Relaxed structures from a DFT study of an O vacancy in a stack of amorphous Al2O3 between TaN(001) electrodes

They can include metastable forms and reference structures, such as a clean host or a free molecule. Learned potentials proposed many of the starting structures, and made any amorphous part.

A periodic cell (Al74N65O110Ta65), relaxed in r2SCAN:
314
Lattice="11.2093 0 0 0 11.2093 0 0.1236 -0.2526 26.5632" pbc="T T T"
N 1.842 3.646 0.012
N 7.083 0.291 0.142
Ta 6.569 2.426 0.132
Ta 10.876 3.096 0.118
Ta 4.027 4.121 0.124
Ta 8.331 5.062 0.076
Ta 5.838 6.722 0.095
N 9.609 9.72 0.056
Ta 4.998 10.893 0.138
Ta 9.299 0.67 0.19
Ta 2.002 1.451 0.166
Ta 1.501 5.818 0.169
Ta 10.005 7.539 0.181
Ta 3.23 8.275 0.164
Ta 0.518 10.298 0.199
Ta 8.699 2.936 2.01
Ta 10.257 5.477 2.046
N 7.622 9.214 2.046
Ta 4.589 2.087 2.116
Ta 3.421 6.285 2.119
Ta 5.38 8.895 2.071
N 2.599 1.55 2.191
Ta 1.666 3.447 2.202
Ta 6.002 4.406 2.203
Ta 7.936 7.061 2.162
N 0.583 9.749 2.217
Ta 9.681 9.926 2.205
Ta 2.471 10.673 2.227
N 4.707 11.042 2.2
N 9.026 0.833 2.339
N 10.763 3.349 2.29
N 1.287 5.552 2.273
N 5.668 6.672 2.261
N 10.058 7.715 2.296
Ta 1.098 7.766 2.264
N 3.203 8.557 2.278
Ta 6.946 0.131 2.362
Ta 11.174 1.176 2.355
N 6.727 2.313 2.36
N 3.774 4.146 2.354
N 8.119 4.932 2.364
Ta 7.328 9.407 4.175
Ta 2.05 1.438 4.281
N 10.527 5.39 4.279
Ta 0.438 10.296 4.29
N 4.305 1.85 4.383
N 8.673 2.807 4.36
Ta 4.096 3.978 4.448
N 6.183 4.68 4.362
Ta 1.455 5.933 4.37
N 3.611 6.202 4.364
N 7.768 7.189 4.411
Ta 9.916 7.422 4.411
Ta 2.957 8.341 4.387
N 5.194 8.887 4.389
N 2.676 10.538 4.441
Ta 4.952 11.019 4.356
Ta 9.139 0.584 4.484
Ta 6.483 2.471 4.514
Ta 10.8 3.307 4.531
N 1.803 3.649 4.454
Ta 8.358 5.016 4.544
Ta 5.705 6.809 4.455
N 0.781 8.076 4.46
N 9.53 9.627 4.465
N 7.021 0.326 4.646
N 11.165 1.16 4.687
N 7.442 9.298 6.223
N 2.326 1.45 6.499
N 3.825 4.224 6.547
Ta 10.276 5.279 6.544
N 1.196 5.709 6.5
N 5.582 6.602 6.533
N 3.328 8.502 6.464
N 0.377 10.025 6.52
N 6.659 2.196 6.634
Ta 8.708 2.967 6.609
N 10.868 3.08 6.603
Ta 5.998 4.351 6.566
Ta 3.31 6.346 6.58
N 10.057 7.513 6.637
Ta 1.064 7.96 6.625
N 4.785 11.003 6.634
N 9.156 0.701 6.747
Ta 4.43 2.034 6.682
Ta 1.77 3.567 6.723
N 8.038 5.044 6.683
Ta 7.828 7.227 6.671
Ta 5.433 8.854 6.734
Ta 9.438 9.665 6.795
Ta 2.544 10.491 6.777
Ta 7.001 0.068 6.913
Ta 0.211 0.96 6.906
Ta 1.45 5.746 8.614
Ta 5.731 6.805 8.583
Ta 6.429 2.375 8.745
Ta 10.917 3.271 8.693
Ta 3.923 4.099 8.708
Ta 3.059 8.356 8.65
Ta 2.098 1.616 8.84
N 8.632 2.94 8.822
N 6.064 4.577 8.759
Ta 8.133 5.239 8.76
N 3.576 6.258 8.751
Ta 9.727 7.612 8.798
Ta 0.522 10.203 8.773
Ta 9.004 0.528 8.897
N 4.303 1.906 8.932
N 10.402 5.399 8.857
N 0.853 7.915 8.868
N 5.157 8.843 8.941
Ta 4.962 11.001 8.855
N 1.809 3.698 8.964
Ta 7.353 9.332 8.991
N 2.701 10.585 9.042
N 11.13 1.118 9.118
N 9.584 9.735 9.078
N 6.965 0.289 9.177
N 7.561 7.121 9.624
O 6.639 2.741 10.819
Al 8.526 2.942 10.836
O 10.672 3.383 10.82
O 3.9 4.326 10.841
O 1.238 5.801 10.846
Al 0.972 7.857 10.843
O 2.823 8.31 10.826
O 9.195 1.222 10.877
O 1.684 1.644 10.904
O 8.575 4.846 10.899
Al 10.571 5.318 10.911
O 10.297 7.278 10.855
O 0.793 9.805 10.931
Al 2.865 10.121 10.915
O 4.671 10.69 10.935
Al 11.041 1.566 11.052
O 7.467 9.316 11.14
Al 7.231 7.587 11.298
Al 5.196 3.401 11.641
Al 2.537 4.945 11.82
O 4.407 1.903 12.238
O 5.745 7.578 12.209
Al 5.298 0.347 12.32
Al 2.598 1.653 12.392
O 2.636 10.98 12.428
O 11.102 0.664 12.641
Al 0.193 10.05 12.628
Al 8.097 10.02 12.603
O 7.117 0.327 12.702
O 8.552 3.099 12.687
Al 8.653 4.953 12.738
O 10.306 5.592 12.725
O 8.124 6.922 12.715
O 0.631 7.96 12.696
O 9.741 9.403 12.679
O 2.187 3.537 12.841
Al 10.032 7.476 12.786
O 5.621 4.45 12.95
O 2.897 6.29 12.969
Al 4.22 7.47 13.009
Al 7.987 1.674 13.483
O 3.161 8.71 13.719
Al 1.857 7.517 13.838
Al 6.747 7.518 13.828
O 4.768 -0.103 14.002
O 1.981 1.348 14.136
O 7.562 9.105 14.112
Al 2.976 10.482 14.096
O 7.919 4.895 14.35
O 0.9 10.035 14.341
Al 11.257 1.132 14.355
Al 6.393 3.982 14.365
O 9.219 0.904 14.513
O 6.568 2.227 14.516
Al 1.957 3.08 14.529
O 5.15 7.247 14.516
O 9.981 7.63 14.708
O 0.156 2.889 14.889
Al 5.556 0.898 15.262
O 1.429 7.03 15.473
Al 8.577 8.402 15.46
O 3.265 3.351 15.583
O 7.271 7.098 15.643
Al 10.861 6.564 15.894
O 2.827 10.514 15.91
Al 10.542 4.017 15.993
O 6.054 4.743 16.026
Al 8.746 0.255 16.066
O 0.077 0.496 16.088
Al 7.96 5.325 16.054
Al 5.449 6.644 16.117
Al 1.099 10.274 16.103
O 6.941 0.217 16.239
O 3.874 5.854 16.26
O 8.709 3.744 16.565
Al 4.309 4.198 16.608
O 8.951 9.762 16.582
O 9.25 6.266 16.76
Al 3.561 0.536 16.949
Al 2.414 6.45 16.865
O 9.312 1.219 17.437
Al 0.148 1.564 17.514
O 2.068 1.349 17.636
O 11.134 3.329 17.577
O 11.206 7.285 17.598
O 5.578 7.191 17.787
O 0.947 9.784 17.834
Al 6.162 0.411 17.861
Al 8.313 2.602 17.853
O 2.903 7.756 17.95
O 6.591 2.175 18.123
O 1.985 5.312 18.157
O 4.61 10.714 18.182
O 4.327 3.896 18.301
Al 9.632 6.666 18.444
Al 8.653 9.803 18.403
Al 1.261 8.136 18.461
O 8.45 8.095 18.53
Al 0.565 4.484 18.753
Al 6.981 7.208 18.843
O 8.053 5.791 18.937
O 7.314 10.858 19.009
O 11.265 1.151 19.299
Al 4.335 7.57 19.25
Al 2.357 1.628 19.385
Al 5.483 2.942 19.367
O 10.056 9.893 19.392
Al 0.484 10.589 19.404
O 4.156 1.634 19.486
O 8.85 3.034 19.5
Al 3.151 4.641 19.515
O 1.731 3.33 19.585
O 10.661 5.62 19.581
O 2.248 -0.161 19.804
Al 3.937 10.456 19.829
O 6.037 8.024 20.042
O 6.294 4.361 20.074
Al 8.01 4.517 20.126
O 4.094 6.03 20.06
O 1.117 7.786 20.137
O 3.496 8.807 20.306
Al 9.934 1.87 20.399
Al 7.348 0.142 20.876
O 6.35 1.86 20.914
O 4.057 3.651 20.939
O 9.123 0.47 21.031
O 1.652 5.196 21.168
Al 0.183 6.522 21.173
Al 9.78 9.705 21.191
O 0.494 10.125 21.183
O 4.741 -0.12 21.253
Al 4.34 1.777 21.315
O 10.846 3.044 21.346
Al 5.136 5.08 21.309
O 7.864 9.537 21.328
O 2.359 1.702 21.356
Al 1.434 3.366 21.428
Al 2.005 8.704 21.436
O 10.155 7.867 21.505
O 8.454 4.975 21.707
Al 6.738 8.107 21.742
Al 1.616 0.155 21.89
O 5.973 6.458 22.033
Al 9.709 3.962 22.503
O 1.484 7.423 22.617
O 2.626 10.097 22.613
O 6.884 0.177 22.73
O 8.508 2.619 22.741
O 10.834 5.398 22.673
Al 6.647 2.354 22.803
O 5.391 8.785 22.792
O 6.105 4.167 22.894
O 7.954 7.356 22.93
Al 5.253 10.55 22.874
O 0.452 0.869 22.999
O 4.826 1.858 22.999
Al 1.994 5.429 22.976
O 3.78 5.704 23.099
Al 7.373 5.657 23.12
O 9.785 9.803 23.118
O 1.775 3.581 23.152
Al 9.539 7.952 23.167
Al 4.695 7.288 23.542
Al 8.186 10.575 23.616
Al 1.019 2.233 24.081
Al 10.876 -0.225 24.163
Al 4.881 4.619 24.195
O 10.616 3.15 24.316
O 8.716 4.967 24.329
O 9.19 0.545 24.503
Al 8.771 2.35 24.494
Al 10.61 5.404 24.487
O 5.831 6.231 24.527
O 10.499 7.324 24.509
Al 1.216 7.735 24.482
O 3.204 8.19 24.5
Al 2.833 10.076 24.484
O 4.54 10.895 24.465
O 2.499 1.283 24.589
Al 4.237 1.701 24.639
O 6.921 2.153 24.608
O 1.337 5.842 24.599
O 7.562 9.355 24.602
O 0.94 9.669 24.569
N 0.181 0.815 25.742
N 8.841 2.604 26.359
N 10.658 5.107 26.366
N 5.38 8.533 26.365
N 4.506 1.622 26.507
N 3.771 5.962 26.464
N 8.046 6.978 26.494
N 1.157 7.773 26.51
Ta 7.447 9.089 26.508
N 2.861 10.272 26.477
N 6.317 4.324 26.554

A periodic cell (Al74N65O110Ta65, net moment 1 μB), relaxed in HSE06:
314
Lattice="11.2093 0 0 0 11.2093 0 0.1236 -0.2526 26.5632" pbc="T T T"
N 6.249 4.5 0.05
N 3.587 6.127 0.014
N 7.108 0.186 0.137
Ta 6.523 2.247 0.065
Ta 10.856 3.033 0.111
N 1.834 3.627 0.108
Ta 4.118 4.043 0.139
Ta 8.34 5.072 0.073
Ta 5.781 6.681 0.123
N 9.613 9.653 0.059
Ta 4.979 11.067 0.126
Ta 9.278 0.607 0.203
Ta 1.959 1.45 0.155
Ta 1.411 5.776 0.181
Ta 10.016 7.468 0.184
Ta 3.224 8.212 0.182
Ta 0.516 10.237 0.215
Ta 8.789 2.903 2.019
Ta 10.42 5.452 2.024
N 7.603 9.252 1.989
Ta 4.593 2.039 2.062
Ta 7.825 7.071 2.127
N 2.599 1.498 2.173
Ta 6.009 4.388 2.234
Ta 3.402 6.282 2.178
N 3.187 8.539 2.244
Ta 5.421 8.809 2.2
N 0.574 9.702 2.248
Ta 9.676 9.891 2.191
Ta 2.443 10.644 2.229
N 4.74 10.956 2.175
N 6.756 2.338 2.288
Ta 1.717 3.434 2.26
N 8.228 4.962 2.343
N 5.625 6.592 2.258
N 9.998 7.606 2.344
Ta 1.056 7.73 2.257
Ta 6.952 0.128 2.372
N 9.048 0.787 2.369
Ta 11.186 1.159 2.374
N 10.839 3.315 2.361
N 3.818 4.112 2.388
N 1.367 5.523 2.36
Ta 7.31 9.339 4.163
Ta 2.068 1.432 4.283
N 4.308 1.838 4.324
N 10.531 5.454 4.262
Ta 5.681 6.841 4.343
Ta 2.996 8.318 4.33
Ta 0.415 10.291 4.318
Ta 4.92 11.058 4.349
N 8.664 2.718 4.369
N 6.18 4.648 4.393
N 3.624 6.159 4.405
N 7.819 7.11 4.417
N 2.651 10.52 4.447
Ta 9.199 0.549 4.533
Ta 6.487 2.399 4.49
N 1.779 3.63 4.543
Ta 4.062 3.932 4.526
Ta 1.467 5.916 4.486
Ta 9.971 7.465 4.523
N 0.828 8.079 4.452
N 5.157 8.928 4.478
N 9.511 9.594 4.459
N 7.031 0.262 4.629
Ta 10.718 3.393 4.588
Ta 8.392 4.945 4.558
N 11.192 1.23 4.665
N 7.379 9.267 6.217
N 2.342 1.404 6.506
Ta 10.336 5.359 6.501
N 5.632 6.62 6.489
N 3.251 8.462 6.47
N 0.423 10.031 6.544
Ta 4.386 2.029 6.607
N 6.535 2.124 6.603
Ta 8.529 2.905 6.602
Ta 6.165 4.377 6.563
N 1.266 5.634 6.582
Ta 3.349 6.33 6.579
Ta 1.057 7.888 6.62
N 4.808 11.011 6.644
N 9.168 0.712 6.737
N 10.78 3.168 6.677
N 3.936 4.206 6.673
N 8.194 5.08 6.737
Ta 7.818 7.247 6.688
N 10.052 7.54 6.715
Ta 1.803 3.52 6.827
Ta 5.383 8.847 6.765
Ta 9.417 9.679 6.758
Ta 2.597 10.473 6.836
Ta 7.017 0.043 6.907
Ta 0.222 1.007 6.882
Ta 5.756 6.855 8.577
Ta 6.473 2.412 8.73
Ta 10.98 3.32 8.745
N 6.059 4.596 8.734
Ta 1.458 5.83 8.654
N 3.581 6.331 8.746
Ta 3.098 8.518 8.687
N 8.646 2.933 8.81
Ta 3.819 4.169 8.789
Ta 8.132 5.288 8.801
N 10.403 5.433 8.845
Ta 9.701 7.645 8.828
Ta 0.565 10.266 8.762
Ta 9.001 0.567 8.877
Ta 2.173 1.689 8.864
N 4.353 2.007 8.871
N 0.929 7.989 8.928
Ta 4.96 11.004 8.884
N 5.199 8.89 9.023
Ta 7.358 9.37 9.031
N 9.622 9.777 9.034
N 11.187 1.183 9.109
N 1.777 3.775 9.078
N 2.702 10.701 9.118
N 6.958 0.313 9.162
N 7.559 7.174 9.66
O 9.246 1.212 10.834
O 6.628 2.724 10.775
Al 8.566 2.945 10.821
O 10.649 3.401 10.817
O 8.537 4.86 10.845
O 1.196 5.895 10.837
O 10.254 7.329 10.84
O 3.92 4.464 10.928
Al 10.489 5.35 10.944
Al 0.914 7.896 10.877
O 1.711 1.706 10.99
O 2.975 8.486 10.954
O 0.872 9.88 11.024
Al 2.79 10.381 11.028
O 4.627 10.905 10.97
Al 11.069 1.558 11.08
O 7.484 9.364 11.134
Al 7.194 7.642 11.337
Al 5.297 3.556 11.655
Al 2.501 5.115 11.869
O 5.67 7.683 12.187
Al 5.335 0.583 12.322
O 4.398 2.142 12.341
Al 3.959 7.792 12.379
O 2.673 0.017 12.616
O 7.145 0.416 12.59
Al 2.546 1.909 12.568
O 8.607 3.095 12.615
Al 8.078 10.086 12.614
O 11.099 0.645 12.714
Al 8.414 4.957 12.74
O 10.143 5.613 12.695
O 0.597 7.952 12.673
O 9.711 9.408 12.706
Al 0.169 10.018 12.731
O 6.158 4.566 12.784
O 8.017 6.958 12.761
Al 9.976 7.46 12.825
O 2.025 3.773 12.905
O 2.861 6.516 12.879
Al 7.967 1.74 13.45
O 3.298 8.867 13.613
Al 6.604 7.616 13.851
Al 1.848 7.891 13.926
O 4.934 0.065 14.006
O 7.523 9.165 14.092
Al 3.323 10.53 14.097
O 1.767 1.749 14.297
Al 11.001 1.278 14.376
O 8.012 4.822 14.448
O 0.931 9.669 14.4
O 9.098 0.841 14.481
O 6.64 2.297 14.47
Al 6.329 4.063 14.461
Al 1.378 3.634 14.588
O 5.15 7.37 14.661
O 9.992 7.625 14.737
O 10.872 2.983 14.84
Al 5.456 1.227 15.316
Al 8.569 8.459 15.393
O 1.547 7.188 15.505
O 2.78 10.946 15.715
Al 11.042 6.585 15.792
O 7.445 7.128 15.758
Al 2.794 1.599 15.947
O 2.615 3.443 15.857
Al 8.523 0.27 16.035
O 11.234 0.481 15.98
Al 1.161 10.334 16.045
Al 10.246 4.086 16.096
O 6.169 4.913 16.143
Al 7.92 5.341 16.111
O 3.879 5.716 16.198
Al 5.419 6.606 16.157
O 6.742 0.311 16.291
Al 4.249 3.996 16.367
O 8.85 9.81 16.54
O 8.514 3.648 16.627
O 9.568 5.787 16.675
Al 2.476 6.388 16.823
O 9.251 1.193 17.365
O 1.822 1.487 17.491
Al 11.164 1.566 17.454
O 11.177 7.284 17.535
O 10.985 3.36 17.581
O 0.967 9.765 17.748
O 5.556 7.203 17.81
Al 8.206 2.51 17.884
O 2.921 7.712 17.923
Al 6.152 0.259 18.001
O 6.522 2.053 18.186
O 4.279 3.822 18.157
O 1.955 5.333 18.162
Al 9.683 6.563 18.338
O 8.521 8.005 18.379
Al 1.271 8.105 18.387
Al 8.714 9.737 18.356
O 4.892 10.377 18.381
Al 0.57 4.439 18.719
O 8.07 5.729 18.801
Al 7.014 7.182 18.767
O 7.475 10.834 19.056
O 11.165 1.095 19.232
Al 2.396 1.596 19.171
Al 4.355 7.592 19.209
Al 5.395 2.93 19.278
Al 0.505 10.572 19.329
O 4.16 1.56 19.438
Al 3.183 4.623 19.37
O 10.089 9.815 19.382
O 8.802 2.95 19.515
O 1.746 3.291 19.532
O 10.663 5.583 19.548
O 2.246 -0.149 19.673
Al 3.938 10.436 19.795
O 6.274 4.326 20.003
Al 7.987 4.478 20.034
O 4.099 6.01 20
O 1.115 7.765 20.084
O 6.162 7.934 20.066
O 3.499 8.778 20.327
Al 9.935 1.809 20.378
O 4.068 3.62 20.839
Al 7.395 0.136 20.891
O 6.364 1.794 20.947
O 9.171 0.418 21.102
Al 0.194 6.486 21.094
O 0.54 10.106 21.13
Al 5.122 5.067 21.228
O 1.602 5.172 21.156
Al 9.846 9.671 21.185
O 4.623 -0.123 21.3
O 2.357 1.67 21.346
Al 4.315 1.732 21.279
O 10.846 2.999 21.315
Al 1.46 3.328 21.36
Al 1.999 8.667 21.402
O 10.175 7.82 21.483
O 7.902 9.533 21.474
O 8.414 4.941 21.629
Al 6.754 8.064 21.759
Al 1.631 0.13 21.875
O 5.92 6.422 22.077
Al 9.676 3.938 22.391
O 1.484 7.386 22.611
O 2.586 10.041 22.634
O 6.846 0.15 22.746
O 10.782 5.346 22.667
Al 6.633 2.308 22.788
O 8.52 2.608 22.762
O 5.399 8.755 22.803
O 6.121 4.139 22.901
Al 1.96 5.404 22.948
O 7.964 7.281 22.923
Al 5.221 10.519 22.859
O 0.452 0.808 23.005
O 4.789 1.901 22.982
O 1.751 3.563 23.102
Al 7.375 5.582 23.083
O 3.746 5.651 23.093
Al 9.563 7.874 23.135
O 9.848 9.721 23.127
Al 4.697 7.222 23.492
Al 8.204 10.485 23.489
Al 1.002 2.221 23.994
Al 4.862 4.585 24.169
Al 10.875 10.927 24.172
O 8.694 4.927 24.332
O 10.644 3.051 24.413
O 4.486 10.893 24.447
O 9.173 0.467 24.479
Al 8.787 2.286 24.503
Al 10.58 5.345 24.467
O 10.486 7.265 24.518
Al 1.203 7.682 24.474
O 3.226 8.133 24.533
Al 2.823 9.988 24.486
O 2.436 1.33 24.609
Al 4.171 1.689 24.589
O 6.923 2.097 24.602
O 1.315 5.794 24.598
O 5.755 6.211 24.581
O 7.591 9.33 24.597
O 0.943 9.607 24.599
N 0.144 0.694 25.796
N 10.638 5.018 26.344
N 8.801 2.555 26.398
N 4.401 1.627 26.461
N 8.016 6.943 26.458
N 1.159 7.737 26.512
N 5.408 8.611 26.525
Ta 7.496 8.988 26.452
N 2.842 10.26 26.489

A periodic cell (Al74N65O110Ta65), relaxed in HSE06:
314
Lattice="11.2093 0 0 0 11.2093 0 0.1236 -0.2526 26.5632" pbc="T T T"
N 6.165 4.559 0.045
Ta 10.889 3.094 0.137
Ta 3.938 4.168 0.135
Ta 8.355 5.069 0.112
Ta 5.87 6.703 0.111
N 9.611 9.727 0.056
N 7.071 0.296 0.154
Ta 9.291 0.669 0.211
Ta 2.006 1.435 0.184
Ta 6.562 2.441 0.165
Ta 1.535 5.812 0.157
Ta 9.985 7.549 0.183
Ta 3.233 8.258 0.16
Ta 0.524 10.289 0.218
Ta 4.992 10.872 0.157
Ta 10.247 5.469 2.043
Ta 4.599 2.072 2.129
Ta 8.681 2.922 2.054
Ta 3.424 6.26 2.112
Ta 5.37 8.888 2.079
N 7.609 9.214 2.05
N 2.606 1.556 2.202
Ta 1.651 3.446 2.196
Ta 5.993 4.385 2.24
N 1.282 5.552 2.249
Ta 7.927 7.062 2.185
N 0.586 9.734 2.235
Ta 9.687 9.918 2.195
Ta 2.465 10.676 2.232
N 4.708 11.03 2.21
N 10.741 3.344 2.301
N 3.776 4.114 2.336
N 5.666 6.666 2.261
N 10.058 7.705 2.281
Ta 1.101 7.756 2.289
N 3.195 8.532 2.271
Ta 6.939 0.121 2.377
N 9.018 0.814 2.36
Ta 11.155 1.178 2.371
N 6.721 2.302 2.375
N 8.111 4.928 2.362
Ta 7.323 9.404 4.174
Ta 2.047 1.437 4.281
N 10.525 5.387 4.272
N 3.603 6.204 4.35
Ta 0.432 10.296 4.291
N 4.307 1.86 4.376
N 8.676 2.8 4.377
N 1.794 3.649 4.44
Ta 4.096 3.993 4.449
N 6.194 4.677 4.367
Ta 1.447 5.924 4.353
N 7.765 7.186 4.421
Ta 9.918 7.416 4.384
Ta 2.949 8.343 4.383
N 5.194 8.883 4.386
N 9.524 9.622 4.444
N 2.672 10.536 4.44
Ta 4.949 11.02 4.357
Ta 9.137 0.571 4.501
Ta 6.489 2.465 4.526
Ta 10.806 3.311 4.53
Ta 8.358 5.023 4.534
Ta 5.7 6.798 4.459
N 0.777 8.069 4.466
N 7.02 0.32 4.64
N 11.159 1.165 4.67
N 7.435 9.291 6.211
N 3.325 8.481 6.449
N 2.322 1.456 6.511
N 3.814 4.212 6.549
Ta 5.998 4.352 6.541
Ta 10.264 5.273 6.517
N 1.184 5.728 6.49
N 5.585 6.597 6.523
N 0.371 10.017 6.514
N 6.641 2.183 6.623
Ta 8.679 2.968 6.616
N 10.834 3.077 6.603
Ta 3.305 6.334 6.569
N 10.046 7.511 6.618
Ta 1.064 7.96 6.604
N 4.786 10.994 6.631
N 9.148 0.702 6.741
Ta 4.428 2.039 6.661
Ta 1.736 3.595 6.706
N 8.035 5.047 6.676
Ta 7.822 7.228 6.664
Ta 5.426 8.838 6.712
Ta 2.544 10.474 6.746
Ta 9.431 9.664 6.766
Ta 6.996 0.055 6.899
Ta 0.207 0.953 6.89
Ta 1.446 5.723 8.601
Ta 5.72 6.806 8.561
Ta 3.057 8.377 8.628
Ta 6.443 2.375 8.72
Ta 10.93 3.275 8.682
Ta 3.924 4.09 8.689
N 6.054 4.576 8.735
Ta 8.126 5.242 8.75
N 3.559 6.262 8.729
Ta 0.52 10.215 8.747
Ta 2.074 1.616 8.82
N 8.635 2.946 8.807
N 10.394 5.4 8.834
Ta 9.722 7.615 8.776
N 0.86 7.913 8.834
Ta 4.955 11.01 8.837
Ta 8.992 0.526 8.876
N 4.306 1.91 8.897
N 1.821 3.684 8.948
N 5.154 8.848 8.924
Ta 7.337 9.332 8.984
N 9.577 9.736 9.044
N 2.69 10.6 9.015
N 11.119 1.123 9.093
N 6.955 0.287 9.155
N 7.549 7.124 9.613
O 6.639 2.742 10.792
Al 8.527 2.941 10.817
O 10.668 3.38 10.798
O 3.907 4.33 10.822
O 1.235 5.796 10.824
O 10.3 7.282 10.83
Al 0.969 7.87 10.814
O 2.81 8.328 10.789
O 9.192 1.22 10.852
O 1.673 1.628 10.889
O 8.574 4.846 10.883
Al 10.565 5.324 10.889
O 0.784 9.814 10.915
Al 2.851 10.134 10.893
O 4.658 10.706 10.912
Al 11.032 1.557 11.034
O 7.467 9.313 11.132
Al 7.23 7.585 11.292
Al 5.201 3.398 11.621
Al 2.541 4.951 11.799
O 4.403 1.905 12.219
O 5.75 7.579 12.218
Al 5.286 0.347 12.309
Al 2.594 1.654 12.374
O 2.636 10.978 12.418
O 11.091 0.663 12.637
Al 0.195 10.05 12.621
Al 8.095 10.008 12.601
O 7.114 0.315 12.698
O 8.545 3.093 12.667
Al 8.654 4.948 12.722
O 10.302 5.595 12.7
O 8.124 6.918 12.706
O 0.633 7.965 12.675
O 9.743 9.399 12.67
O 2.195 3.542 12.823
Al 10.035 7.476 12.769
O 5.643 4.437 12.931
O 2.899 6.299 12.947
Al 4.229 7.465 13.026
Al 7.983 1.668 13.471
O 3.166 8.707 13.716
Al 1.856 7.524 13.824
Al 6.753 7.514 13.826
O 4.762 -0.092 13.994
O 1.974 1.356 14.113
O 7.573 9.095 14.113
Al 2.97 10.484 14.089
Al 11.254 1.149 14.347
O 7.935 4.882 14.342
O 0.915 10.03 14.338
Al 6.404 3.979 14.353
O 9.213 0.91 14.514
O 6.569 2.224 14.505
Al 1.965 3.084 14.51
O 5.158 7.242 14.522
O 9.994 7.629 14.696
O 0.167 2.903 14.886
Al 5.554 0.902 15.258
O 1.439 7.011 15.458
Al 8.589 8.386 15.462
O 3.261 3.359 15.573
O 7.275 7.088 15.629
Al 10.869 6.566 15.889
O 2.832 10.532 15.905
Al 10.552 4.02 16.004
O 6.057 4.74 16.01
Al 7.977 5.331 16.04
Al 8.738 0.255 16.065
O 0.086 0.51 16.079
Al 5.457 6.633 16.12
Al 1.108 10.292 16.1
O 6.936 0.228 16.244
O 3.881 5.852 16.274
O 8.718 3.761 16.58
Al 4.309 4.192 16.603
O 8.939 9.761 16.584
O 9.247 6.306 16.748
Al 2.415 6.448 16.867
Al 3.566 0.546 16.954
O 9.315 1.226 17.427
Al 0.156 1.567 17.517
O 11.145 3.331 17.584
O 11.226 7.276 17.594
O 2.072 1.348 17.65
O 5.592 7.191 17.787
O 0.945 9.788 17.829
Al 6.175 0.415 17.874
Al 8.319 2.605 17.856
O 2.904 7.751 17.955
O 6.599 2.174 18.139
O 1.997 5.303 18.159
O 4.619 10.73 18.188
O 4.335 3.88 18.296
Al 9.643 6.667 18.439
Al 8.658 9.8 18.412
Al 1.267 8.142 18.463
O 8.462 8.092 18.545
Al 0.574 4.492 18.762
Al 6.993 7.2 18.844
O 8.066 5.785 18.931
O 7.322 10.858 19.016
O 11.264 1.154 19.301
Al 4.342 7.564 19.256
Al 2.359 1.628 19.402
Al 5.484 2.94 19.382
O 10.06 9.898 19.401
Al 0.487 10.593 19.41
O 4.159 1.626 19.505
O 8.856 3.035 19.503
Al 3.166 4.629 19.509
O 1.735 3.335 19.6
O 10.672 5.632 19.583
O 2.25 -0.162 19.807
Al 3.94 10.469 19.835
O 6.048 8 20.05
O 6.301 4.362 20.076
Al 8.016 4.518 20.125
O 4.1 6.02 20.06
O 1.116 7.807 20.142
O 3.505 8.813 20.304
Al 9.937 1.873 20.405
Al 7.356 0.141 20.893
O 6.353 1.854 20.937
O 4.074 3.645 20.935
O 9.125 0.477 21.036
O 1.645 5.201 21.183
Al 0.192 6.539 21.192
Al 9.78 9.719 21.203
O 0.493 10.145 21.192
O 4.741 -0.121 21.27
Al 4.351 1.773 21.332
Al 5.144 5.078 21.314
O 7.865 9.54 21.325
O 2.354 1.704 21.365
O 10.837 3.047 21.361
Al 1.423 3.373 21.44
Al 2.008 8.716 21.441
O 10.166 7.885 21.53
O 8.446 4.975 21.709
Al 6.742 8.11 21.747
Al 1.611 0.162 21.913
O 5.956 6.464 22.057
Al 9.696 3.977 22.517
O 1.486 7.429 22.62
O 2.619 10.097 22.624
O 10.834 5.398 22.689
O 6.891 0.171 22.751
Al 6.654 2.358 22.828
O 8.515 2.624 22.772
O 5.397 8.785 22.802
O 6.106 4.169 22.896
O 7.957 7.352 22.923
Al 5.259 10.548 22.888
O 0.461 0.874 23.033
O 4.831 1.858 23.021
Al 1.996 5.432 22.984
O 3.781 5.705 23.111
Al 7.373 5.655 23.13
O 9.778 9.824 23.133
O 1.774 3.584 23.16
Al 9.53 7.972 23.182
Al 4.722 7.27 23.538
Al 8.188 10.589 23.658
Al 1.031 2.244 24.105
Al 10.878 -0.214 24.196
Al 4.882 4.615 24.202
O 8.728 4.958 24.325
O 10.632 3.142 24.372
O 9.192 0.557 24.537
Al 8.777 2.371 24.529
Al 10.609 5.412 24.503
O 5.851 6.214 24.538
O 10.495 7.333 24.518
Al 1.216 7.737 24.492
O 3.202 8.19 24.514
Al 2.83 10.068 24.5
O 4.536 10.891 24.478
O 2.502 1.281 24.615
O 6.926 2.172 24.633
O 1.339 5.85 24.604
O 7.576 9.346 24.617
O 0.942 9.669 24.591
Al 4.242 1.68 24.66
N 0.179 0.804 25.783
N 8.838 2.612 26.406
N 10.667 5.132 26.381
N 5.385 8.51 26.384
N 4.515 1.642 26.525
N 3.807 5.985 26.458
N 8.05 6.978 26.514
N 1.153 7.762 26.533
Ta 7.441 9.105 26.526
N 2.864 10.263 26.497
N 1.948 3.375 26.557
